Relaxed structures: I4/mcm CoSn2(101) on Fd-3m C(110)

3 cells of CoSn2(101) on 9 of C(110), with [10-1] along [3-3-2]; the film is strained by +3.7% and −0.7% in the plane and −0.9% along its normal. The learned potential PET-MAD placed the film on the substrate, for up to three pairs of terminations. DFT then relaxed up to 6 Å on each side of the interface, with the rest of the substrate held and the rest of the film rigid, and the same atoms of each slab alone.

The interface (198 C, 18 Co, 18 H and 36 Sn atoms), relaxed in r2SCAN+rVV10:
270
Lattice="7.5494 3.5588 0 -7.5494 7.1176 0 0 0 40.32" pbc="T T F"
H -0.001 1.197 7.25
H 2.515 1.197 7.25
H -1.259 3.25 7.251
H 1.257 3.25 7.251
H 3.774 3.25 7.251
H 6.29 3.25 7.251
H -5.034 4.755 7.25
H -2.518 4.755 7.25
H -0.001 4.755 7.25
H 2.515 4.755 7.25
H 5.032 4.755 7.25
H -6.292 6.809 7.251
H -3.775 6.809 7.251
H -1.259 6.809 7.251
H 1.257 6.809 7.251
H 3.774 6.809 7.251
H -2.518 8.314 7.25
H -0.001 8.314 7.25
C 0 1.797 8.162
C 2.516 1.797 8.162
C -1.258 2.65 8.162
C 1.258 2.65 8.162
C 3.775 2.65 8.162
C -5.033 5.356 8.162
C -2.517 5.356 8.162
C 0 5.356 8.162
C 2.516 5.356 8.162
C 5.033 5.356 8.162
C -6.291 6.209 8.162
C -3.775 6.209 8.162
C -1.258 6.209 8.162
C 1.258 6.209 8.162
C 3.775 6.209 8.162
C -2.517 8.915 8.162
C 0 8.915 8.162
C -1.258 9.768 8.162
C 0 0.886 9.391
C -3.775 3.561 9.39
C -1.259 3.561 9.39
C 1.258 3.561 9.39
C 3.774 3.561 9.39
C 6.291 3.561 9.39
C -2.517 4.444 9.391
C 0 4.444 9.391
C 2.516 4.444 9.391
C 5.033 4.444 9.391
C -6.292 7.12 9.39
C -3.775 7.12 9.39
C -1.259 7.12 9.39
C 1.258 7.12 9.39
C -5.033 8.003 9.391
C -2.517 8.003 9.391
C 0 8.003 9.391
C 2.516 8.003 9.391
C 0 1.778 10.646
C 2.517 1.778 10.646
C -1.259 2.669 10.646
C 1.258 2.669 10.646
C 3.774 2.669 10.646
C -5.033 5.337 10.646
C -2.516 5.337 10.646
C 0 5.337 10.646
C 2.516 5.337 10.646
C 5.033 5.337 10.646
C -6.292 6.227 10.646
C -3.775 6.227 10.646
C -1.259 6.227 10.646
C 1.258 6.227 10.646
C 3.774 6.227 10.646
C -2.516 8.896 10.646
C 0 8.896 10.646
C -1.259 9.786 10.646
C 0 0.89 11.901
C -3.775 3.559 11.901
C -1.258 3.559 11.901
C 1.258 3.559 11.901
C 3.775 3.559 11.901
C 6.291 3.559 11.901
C -2.517 4.448 11.901
C 0 4.448 11.901
C 2.516 4.449 11.901
C 5.033 4.448 11.901
C -6.291 7.118 11.901
C -3.775 7.118 11.901
C -1.258 7.118 11.901
C 1.258 7.118 11.901
C -5.033 8.007 11.901
C -2.517 8.007 11.901
C 0 8.007 11.901
C 2.516 8.007 11.901
C 0 1.779 13.159
C 2.517 1.779 13.159
C -1.258 2.669 13.159
C 1.258 2.669 13.159
C 3.775 2.669 13.159
C -5.033 5.338 13.159
C -2.517 5.338 13.159
C 0 5.338 13.159
C 2.516 5.338 13.159
C 5.033 5.338 13.159
C -6.291 6.228 13.159
C -3.775 6.228 13.159
C -1.258 6.228 13.159
C 1.258 6.228 13.159
C 3.775 6.228 13.159
C -2.517 8.897 13.159
C 0 8.897 13.159
C -1.258 9.787 13.159
C 0 0.89 14.417
C -3.775 3.559 14.417
C -1.258 3.559 14.417
C 1.258 3.559 14.417
C 3.775 3.559 14.417
C 6.291 3.559 14.417
C -2.517 4.448 14.417
C 0 4.448 14.417
C 2.516 4.449 14.417
C 5.033 4.448 14.417
C -6.291 7.118 14.417
C -3.775 7.118 14.417
C -1.258 7.118 14.417
C 1.258 7.118 14.417
C -5.033 8.007 14.417
C -2.517 8.007 14.417
C 0 8.007 14.417
C 2.516 8.007 14.417
C 0 1.779 15.675
C 2.517 1.779 15.675
C -1.258 2.669 15.675
C 1.258 2.669 15.675
C 3.775 2.669 15.675
C -5.033 5.338 15.675
C -2.517 5.338 15.675
C 0 5.338 15.675
C 2.516 5.338 15.675
C 5.033 5.338 15.675
C -6.291 6.228 15.675
C -3.775 6.228 15.675
C -1.258 6.228 15.675
C 1.258 6.228 15.675
C 3.775 6.228 15.675
C -2.517 8.897 15.675
C 0 8.897 15.675
C -1.258 9.787 15.675
C 0 0.89 16.934
C -3.775 3.559 16.934
C -1.258 3.559 16.934
C 1.258 3.559 16.934
C 3.775 3.559 16.934
C 6.291 3.559 16.934
C -2.517 4.448 16.934
C 0 4.448 16.934
C 2.516 4.449 16.934
C 5.033 4.448 16.934
C -6.291 7.118 16.934
C -3.775 7.118 16.934
C -1.258 7.118 16.934
C 1.258 7.118 16.934
C -5.033 8.007 16.934
C -2.517 8.007 16.934
C 0 8.007 16.934
C 2.516 8.007 16.934
C -0.001 1.786 18.193
C 2.516 1.788 18.18
C -1.261 2.661 18.19
C 1.256 2.673 18.192
C 3.775 2.673 18.186
C -5.033 5.338 18.212
C -2.518 5.332 18.192
C -0.002 5.337 18.2
C 2.515 5.341 18.205
C 5.032 5.336 18.189
C -6.289 6.227 18.189
C -3.775 6.224 18.186
C -1.258 6.223 18.184
C 1.261 6.226 18.206
C 3.768 6.226 18.198
C -2.512 8.908 18.185
C 0.006 8.898 18.189
C -1.252 9.786 18.188
C 0.007 0.898 19.45
C 3.781 3.567 19.449
C 6.297 3.562 19.448
C -2.524 4.414 19.447
C 5.04 4.426 19.43
C -6.295 7.145 19.434
C -1.261 7.131 19.434
C -3.768 7.15 19.425
C -5.03 8.005 19.425
C -2.51 8.022 19.436
C 0.002 7.989 19.447
C -1.256 3.543 19.474
C 1.256 3.572 19.468
C -0.012 4.43 19.468
C 2.515 4.451 19.475
C 1.259 7.117 19.5
C 3.763 7.109 19.487
C 2.513 8.007 19.517
C 2.531 1.842 20.614
C -1.294 6.199 20.635
C -3.75 6.254 20.632
C -1.259 2.578 20.685
C 1.299 2.656 20.691
C 3.771 2.656 20.68
C -0.033 5.345 20.692
C 5.045 5.312 20.653
C -2.538 5.398 20.657
C -5.037 5.479 20.749
C 1.224 6.174 20.734
C 3.789 6.153 20.71
C -6.327 6.255 20.659
C -2.513 8.88 20.739
C 0.011 8.955 20.661
C -1.234 9.758 20.692
C 0.028 1.767 20.769
C 2.511 5.327 20.793
Co -2.574 7.155 22.01
Co 0.116 0.095 22.09
Co 2.596 3.726 22.18
Sn -2.66 3.783 22.242
Sn -0.016 7.412 22.332
Sn 5.104 3.997 22.438
Sn -4.961 8.08 22.555
Sn 0.232 4.186 22.71
Sn -5.037 5.096 23.058
Sn 2.233 5.943 24.245
Sn -0.302 1.469 24.286
Sn -2.847 7.22 24.493
Co -0.457 6.077 24.605
Co -5.652 6.998 24.721
Sn 2.782 2.815 24.83
Co 4.56 4.882 24.792
Sn -2.231 3.975 25.083
Sn 0.154 8.682 25.106
Sn 5.426 2.953 26.313
Sn 0.51 4.117 26.335
Sn -4.614 5.265 26.38
Co -1.358 2.088 26.698
Co 1.114 6.753 26.701
Co -3.921 8.059 26.656
Sn 0.983 0.827 27.015
Sn 3.485 5.561 27.067
Sn -1.519 6.737 27.112
Sn 2.896 2.909 28.396
Sn -2.137 4.095 28.396
Sn 0.38 8.84 28.396
Co 0.21 2.83 28.699
Co 2.726 7.575 28.699
Co -2.306 8.761 28.699
Sn 5.927 4.357 29.092
Sn 0.894 5.543 29.092
Sn -4.139 6.729 29.092
Sn 1.115 0.947 30.376
Sn 3.632 5.692 30.376
Sn -1.401 6.879 30.376
Co 1.789 3.594 30.685
Co -3.244 4.781 30.685
Co -0.727 9.526 30.685
Sn 4.233 2.316 31.151
Sn -0.8 3.502 31.151
Sn 1.717 8.248 31.151
Co 3.427 4.44 32.532
Co -1.606 5.626 32.532
Co -6.639 6.812 32.532
Sn 6.079 4.228 32.638
Sn 1.046 5.414 32.638
Sn -3.987 6.6 32.638
Sn 1.941 2.171 33.093
Sn -3.092 3.357 33.093
Sn -0.575 8.103 33.093

The strained slab of I4/mcm CoSn2(101) alone (18 Co and 36 Sn atoms), relaxed in r2SCAN+rVV10:
54
Lattice="7.5494 3.5588 0 -7.5494 7.1176 0 0 0 24" pbc="T T F"
Sn 1.984 1.524 6.594
Sn 4.5 6.269 6.594
Sn -0.532 7.455 6.594
Sn 5.331 3.025 7.067
Co 2.965 4.031 7.134
Sn 0.298 4.211 7.067
Co -2.068 5.217 7.134
Sn -4.735 5.397 7.067
Co 0.449 9.962 7.134
Sn -0.339 1.385 8.518
Sn 2.178 6.131 8.518
Sn -2.856 7.317 8.518
Co 4.615 4.87 9.002
Co -0.418 6.056 9.002
Co -5.452 7.242 9.002
Sn 2.785 2.771 9.307
Sn -2.248 3.957 9.307
Sn 0.269 8.702 9.307
Sn 5.538 2.932 10.617
Sn 0.505 4.119 10.617
Sn -4.527 5.305 10.617
Co -1.332 2.067 10.974
Co 1.185 6.812 10.974
Co -3.848 7.999 10.974
Sn 1.012 0.826 11.298
Sn 3.528 5.571 11.298
Sn -1.505 6.757 11.298
Sn 2.947 2.895 12.675
Sn -2.086 4.081 12.675
Sn 0.431 8.826 12.675
Co 0.261 2.816 12.978
Co 2.777 7.561 12.978
Co -2.256 8.747 12.978
Sn 5.978 4.343 13.371
Sn 0.945 5.529 13.371
Sn -4.088 6.715 13.371
Sn 1.166 0.933 14.655
Sn 3.683 5.679 14.655
Sn -1.35 6.865 14.655
Co 1.84 3.581 14.964
Co -3.193 4.767 14.964
Co -0.676 9.512 14.964
Sn 4.284 2.303 15.43
Sn -0.749 3.489 15.43
Sn 1.768 8.234 15.43
Co 3.478 4.426 16.812
Co -1.555 5.612 16.812
Co -6.588 6.799 16.812
Sn 6.13 4.214 16.917
Sn 1.097 5.4 16.917
Sn -3.936 6.587 16.917
Sn 1.992 2.157 17.373
Sn -3.041 3.344 17.373
Sn -0.524 8.089 17.373
